Relaxed structures: Pm-3m BaSnO3(100) on Pm-3m BaZrO3(110)

3 cells of BaSnO3(100) on 2 of BaZrO3(110), with [010] along [001]; the film is strained by +1.7% and −4.1% in the plane and +1.0% along its normal. The learned potential PET-MAD placed the film on the substrate, for up to three pairs of terminations. DFT then relaxed up to 6 Å on each side of the interface, with the rest of the substrate held and the rest of the film rigid, and the same atoms of each slab alone.

The interface (29 Ba, 87 O, 15 Sn and 14 Zr atoms), relaxed in r2SCAN+rVV10:
145
Lattice="4.1947 0 0 0 11.8644 0 0 0 53.76" pbc="T T F"
O 2.1 4.788 6.627
O 2.1 10.72 6.627
Ba 0.002 0.053 7.621
O 0.003 2.798 7.568
Ba 0.002 5.985 7.621
O 0.003 8.73 7.568
Zr 2.099 3.191 7.693
Zr 2.099 9.123 7.693
O 2.098 1.334 9.015
O 2.098 7.266 9.015
O 2.096 4.259 9.341
O 2.096 10.191 9.341
Zr 2.097 0.036 10.624
O 0.001 5.914 10.623
Zr 2.097 5.969 10.624
O 0.001 11.846 10.623
Ba 0.001 2.973 10.671
Ba 0.001 8.905 10.671
O 2.097 1.483 12.123
O 2.097 4.449 12.123
O 2.097 7.415 12.123
O 2.097 10.381 12.123
Ba 0 0 13.606
O 0 2.966 13.606
Zr 2.097 2.966 13.606
Ba 0 5.932 13.606
O 0 8.898 13.606
Zr 2.097 8.898 13.606
O 2.097 1.483 15.089
O 2.097 4.449 15.089
O 2.097 7.415 15.089
O 2.097 10.381 15.089
O 0 0 16.572
Zr 2.097 0 16.572
Ba 0 2.966 16.572
O 0 5.932 16.572
Zr 2.097 5.932 16.572
Ba 0 8.898 16.572
O 2.097 1.483 18.055
O 2.097 4.449 18.055
O 2.097 7.415 18.055
O 2.097 10.381 18.055
Ba 0 0 19.538
O 0 2.966 19.538
Zr 2.097 2.966 19.538
Ba 0 5.932 19.538
O 0 8.898 19.538
Zr 2.097 8.898 19.538
O 2.097 1.483 21.021
O 2.097 4.449 21.021
O 2.097 7.415 21.021
O 2.097 10.381 21.021
Ba 4.193 2.983 22.434
O 0 5.96 22.525
Zr 2.097 5.967 22.545
Zr 2.097 11.842 22.466
O 0 11.86 22.463
Ba 0 8.903 22.555
O 2.097 10.243 23.847
O 2.098 4.328 23.867
O 2.098 1.375 24.011
O 2.097 7.26 24.243
Ba 0 0.119 25.339
O 0 2.877 25.254
Zr 2.095 2.968 25.333
O 0 8.863 25.376
Zr 2.098 9.056 25.524
Ba 4.194 5.87 25.59
O 2.097 10.997 26.335
O 2.098 4.523 26.659
O 2.097 1.67 27.476
O 2.097 8.898 27.673
Sn 2.097 11.576 28.201
O 0 6.989 28.295
Sn 2.098 3.509 28.448
O 0 11.474 28.386
Sn 2.097 7.154 28.536
O 0 3.401 28.675
O 2.098 5.346 29.21
Ba 0 9.42 30.293
O 2.097 11.351 30.261
Ba 0 1.448 30.49
O 2.097 3.099 30.529
O 2.097 7.702 30.484
Ba 0 5.321 30.615
O 2.098 5.391 32.527
Sn 2.097 7.396 32.542
O 0.001 11.292 32.461
Sn 2.098 11.313 32.535
O 2.098 1.394 32.62
O 0 3.384 32.617
Sn 2.098 3.384 32.564
O 0 7.395 32.56
O 2.099 9.373 32.572
Ba 0 1.43 34.623
O 2.097 3.408 34.623
Ba 0 5.385 34.623
O 2.097 7.362 34.623
Ba 0 9.34 34.623
O 2.097 11.317 34.623
O 2.097 1.43 36.706
O 0 3.408 36.706
Sn 2.097 3.408 36.706
O 2.097 5.385 36.706
O 0 7.362 36.706
Sn 2.097 7.362 36.706
O 2.097 9.34 36.706
O 0 11.317 36.706
Sn 2.097 11.317 36.706
Ba 0 1.43 38.788
O 2.097 3.408 38.788
Ba 0 5.385 38.788
O 2.097 7.362 38.788
Ba 0 9.34 38.788
O 2.097 11.317 38.788
O 2.097 1.43 40.87
O 0 3.408 40.87
Sn 2.097 3.408 40.87
O 2.097 5.385 40.87
O 0 7.362 40.87
Sn 2.097 7.362 40.87
O 2.097 9.34 40.87
O 0 11.317 40.87
Sn 2.097 11.317 40.87
Ba 4.193 1.428 42.922
O 2.096 3.408 42.947
Ba 4.193 5.383 42.922
O 2.096 7.363 42.947
Ba 4.193 9.338 42.922
O 2.096 11.318 42.947
O 2.097 1.429 44.997
Sn 2.097 3.407 45.038
O 4.194 3.406 45.033
O 2.097 5.384 44.997
Sn 2.097 7.362 45.038
O 4.194 7.361 45.033
O 2.097 9.339 44.997
Sn 2.097 11.317 45.038
O 4.194 11.316 45.033
Ba 0.002 1.429 46.986
Ba 0.002 5.384 46.986
Ba 0.002 9.339 46.986
O 2.094 3.405 47.091
O 2.094 7.36 47.091
O 2.094 11.315 47.091

The strained slab of Pm-3m BaSnO3(100) alone (15 Ba, 45 O and 15 Sn atoms), relaxed in r2SCAN+rVV10:
75
Lattice="4.1947 0 0 0 11.8644 0 0 0 32" pbc="T T F"
O 2.098 1.429 6.603
O 2.098 5.384 6.603
O 2.098 9.339 6.603
O 0 3.406 6.821
Sn 2.097 3.406 6.765
O 0 7.361 6.821
Sn 2.097 7.361 6.765
O 0 11.316 6.821
Sn 2.097 11.316 6.765
Ba 0 1.429 8.755
O 2.097 3.406 8.796
Ba 0 5.383 8.755
O 2.097 7.361 8.796
Ba 0 9.338 8.755
O 2.097 11.316 8.796
O 2.098 1.429 10.856
O 0 3.406 10.88
Sn 2.097 3.406 10.878
O 2.098 5.384 10.856
O 0 7.361 10.88
Sn 2.097 7.361 10.878
O 2.098 9.339 10.856
O 0 11.316 10.88
Sn 2.097 11.316 10.878
Ba 0 1.429 12.948
O 2.097 3.407 12.948
Ba 0 5.384 12.948
O 2.097 7.362 12.948
Ba 0 9.339 12.948
O 2.097 11.316 12.948
O 2.097 1.429 15.03
O 0 3.407 15.03
Sn 2.097 3.407 15.03
O 2.097 5.384 15.03
O 0 7.362 15.03
Sn 2.097 7.362 15.03
O 2.097 9.339 15.03
O 0 11.316 15.03
Sn 2.097 11.316 15.03
Ba 0 1.429 17.112
O 2.097 3.407 17.112
Ba 0 5.384 17.112
O 2.097 7.362 17.112
Ba 0 9.339 17.112
O 2.097 11.316 17.112
O 2.097 1.429 19.195
O 0 3.407 19.195
Sn 2.097 3.407 19.195
O 2.097 5.384 19.195
O 0 7.362 19.195
Sn 2.097 7.362 19.195
O 2.097 9.339 19.195
O 0 11.316 19.195
Sn 2.097 11.316 19.195
Ba 4.193 1.427 21.247
Ba 4.193 5.382 21.247
Ba 4.193 9.337 21.247
O 2.096 3.407 21.272
O 2.096 7.362 21.272
O 2.096 11.317 21.272
O 2.097 1.428 23.322
O 2.097 5.383 23.322
O 2.097 9.338 23.322
Sn 2.096 3.406 23.362
O 4.193 3.405 23.358
Sn 2.096 7.361 23.362
O 4.193 7.36 23.358
Sn 2.096 11.316 23.362
O 4.193 11.315 23.358
Ba 0.001 1.429 25.311
Ba 0.001 5.383 25.311
Ba 0.001 9.338 25.311
O 2.094 3.405 25.415
O 2.094 7.359 25.415
O 2.094 11.314 25.415

The interface (29 Ba, 87 O, 15 Sn and 14 Zr atoms), relaxed in r2SCAN+rVV10:
145
Lattice="4.1947 0 0 0 11.8644 0 0 0 56" pbc="T T F"
O 2.1 4.788 7.413
O 2.1 10.72 7.413
Ba 0.002 0.053 8.407
O 0.003 2.798 8.355
Ba 0.002 5.985 8.407
O 0.003 8.73 8.355
Zr 2.099 3.191 8.479
Zr 2.099 9.123 8.479
O 2.098 1.334 9.801
O 2.098 7.266 9.801
O 2.096 4.259 10.127
O 2.096 10.191 10.127
Zr 2.097 0.036 11.411
O 0.001 5.914 11.409
Zr 2.097 5.969 11.411
O 0.001 11.846 11.409
Ba 0.001 2.973 11.457
Ba 0.001 8.905 11.457
O 2.097 1.483 12.909
O 2.097 4.449 12.909
O 2.097 7.415 12.909
O 2.097 10.381 12.909
Ba 0 0 14.392
O 0 2.966 14.392
Zr 2.097 2.966 14.392
Ba 0 5.932 14.392
O 0 8.898 14.392
Zr 2.097 8.898 14.392
O 2.097 1.483 15.875
O 2.097 4.449 15.875
O 2.097 7.415 15.875
O 2.097 10.381 15.875
O 0 0 17.358
Zr 2.097 0 17.358
Ba 0 2.966 17.358
O 0 5.932 17.358
Zr 2.097 5.932 17.358
Ba 0 8.898 17.358
O 2.097 1.483 18.841
O 2.097 4.449 18.841
O 2.097 7.415 18.841
O 2.097 10.381 18.841
Ba 0 0 20.324
O 0 2.966 20.324
Zr 2.097 2.966 20.324
Ba 0 5.932 20.324
O 0 8.898 20.324
Zr 2.097 8.898 20.324
O 2.097 1.483 21.807
O 2.097 4.449 21.807
O 2.097 7.415 21.807
O 2.097 10.381 21.807
O 0 0.024 23.217
Ba 0 2.93 23.22
Ba 0 8.941 23.177
O 0 5.922 23.284
Zr 2.098 5.95 23.292
Zr 2.098 0.035 23.35
O 2.098 4.214 24.548
O 2.098 10.116 24.477
O 2.098 1.259 25.011
O 2.098 7.137 24.99
Zr 2.098 9.019 26.062
Zr 2.098 3.126 26.155
O 0.001 8.72 26.173
O 0.001 2.798 26.355
Ba 0.002 5.94 26.386
Ba 0.003 0.036 26.882
O 2.1 10.514 27.332
O 2.1 4.685 27.35
O 0.007 0.233 29.603
O 0.009 7.916 29.73
Ba 2.106 2.259 29.889
O 0.008 4.111 29.855
Ba 2.105 5.974 29.884
Ba 2.106 9.968 29.87
Sn 0.008 0.143 31.73
O 2.106 0.157 31.738
O 0.009 10.028 31.732
O 0.008 2.105 31.842
Sn 0.009 8.028 31.792
O 2.106 8.038 31.845
Sn 0.008 4.093 31.876
O 2.106 4.069 31.887
O 0.009 6.064 31.974
O 0.009 0.111 33.864
Ba 2.106 2.086 33.921
O 0.009 4.053 33.926
Ba 2.106 6.086 33.93
O 0.009 8.101 33.894
Ba 2.106 10.028 33.898
Sn 0.009 0.135 35.973
O 2.106 0.135 35.973
O 0.009 2.112 35.973
Sn 0.009 4.09 35.973
O 2.106 4.09 35.973
O 0.009 6.067 35.973
Sn 0.009 8.044 35.973
O 2.106 8.044 35.973
O 0.009 10.022 35.973
O 0.009 0.135 38.055
Ba 2.106 2.112 38.055
O 0.009 4.09 38.055
Ba 2.106 6.067 38.055
O 0.009 8.044 38.055
Ba 2.106 10.022 38.055
Sn 0.009 0.135 40.138
O 2.106 0.135 40.138
O 0.009 2.112 40.138
Sn 0.009 4.09 40.138
O 2.106 4.09 40.138
O 0.009 6.067 40.138
Sn 0.009 8.044 40.138
O 2.106 8.044 40.138
O 0.009 10.022 40.138
O 0.009 0.135 42.22
Ba 2.106 2.112 42.22
O 0.009 4.09 42.22
Ba 2.106 6.067 42.22
O 0.009 8.044 42.22
Ba 2.106 10.022 42.22
Sn 0.009 0.134 44.291
O 2.108 0.134 44.288
O 0.014 2.112 44.307
Sn 0.009 4.089 44.291
O 2.108 4.089 44.288
O 0.014 6.067 44.307
Sn 0.009 8.044 44.291
O 2.108 8.044 44.288
O 0.014 10.022 44.307
O 0.009 0.134 46.373
Ba 2.104 2.11 46.421
O 0.009 4.089 46.373
Ba 2.104 6.064 46.421
O 0.009 8.044 46.373
Ba 2.104 10.019 46.421
O 2.107 0.134 48.346
O 2.107 4.089 48.346
O 2.107 8.044 48.346
Sn 0.008 0.133 48.411
Sn 0.008 4.088 48.411
Sn 0.008 8.043 48.411
O 0.013 2.11 48.582
O 0.013 6.064 48.582
O 0.013 10.019 48.582

The strained slab of Pm-3m BaSnO3(100) alone (15 Ba, 45 O and 15 Sn atoms), relaxed in r2SCAN+rVV10:
75
Lattice="4.1947 0 0 0 11.8644 0 0 0 32" pbc="T T F"
O 0.011 0.153 6.587
O 0.011 4.108 6.587
O 0.011 8.063 6.587
Ba 2.109 2.131 6.697
Ba 2.109 6.085 6.697
Ba 2.109 10.04 6.697
Sn 0.011 0.153 8.635
O 2.109 0.153 8.646
Sn 0.011 4.108 8.635
O 2.109 4.108 8.646
Sn 0.011 8.063 8.635
O 2.109 8.063 8.646
O 0.012 2.13 8.684
O 0.012 6.085 8.684
O 0.012 10.04 8.684
O 0.011 0.153 10.73
Ba 2.108 2.131 10.748
O 0.011 4.108 10.73
Ba 2.108 6.085 10.748
O 0.011 8.063 10.73
Ba 2.108 10.04 10.748
Sn 0.012 0.154 12.806
O 2.109 0.154 12.806
O 0.012 2.131 12.806
Sn 0.012 4.108 12.806
O 2.109 4.108 12.806
O 0.012 6.086 12.806
Sn 0.012 8.063 12.806
O 2.109 8.063 12.806
O 0.012 10.041 12.806
O 0.012 0.154 14.888
Ba 2.109 2.131 14.888
O 0.012 4.108 14.888
Ba 2.109 6.086 14.888
O 0.012 8.063 14.888
Ba 2.109 10.041 14.888
Sn 0.012 0.154 16.97
O 2.109 0.154 16.97
O 0.012 2.131 16.97
Sn 0.012 4.108 16.97
O 2.109 4.108 16.97
O 0.012 6.086 16.97
Sn 0.012 8.063 16.97
O 2.109 8.063 16.97
O 0.012 10.041 16.97
O 0.012 0.154 19.053
Ba 2.109 2.131 19.053
O 0.012 4.108 19.053
Ba 2.109 6.086 19.053
O 0.012 8.063 19.053
Ba 2.109 10.041 19.053
Sn 0.012 0.153 21.124
O 2.111 0.153 21.12
O 0.016 2.131 21.14
Sn 0.012 4.108 21.124
O 2.111 4.108 21.12
O 0.016 6.086 21.14
Sn 0.012 8.063 21.124
O 2.111 8.063 21.12
O 0.016 10.041 21.14
O 0.012 0.153 23.206
O 0.012 4.108 23.206
O 0.012 8.063 23.206
Ba 2.107 2.128 23.253
Ba 2.107 6.083 23.253
Ba 2.107 10.038 23.253
Sn 0.011 0.152 25.244
O 2.11 0.153 25.179
Sn 0.011 4.107 25.244
O 2.11 4.108 25.179
Sn 0.011 8.062 25.244
O 2.11 8.062 25.179
O 0.016 2.128 25.415
O 0.016 6.083 25.415
O 0.016 10.038 25.415
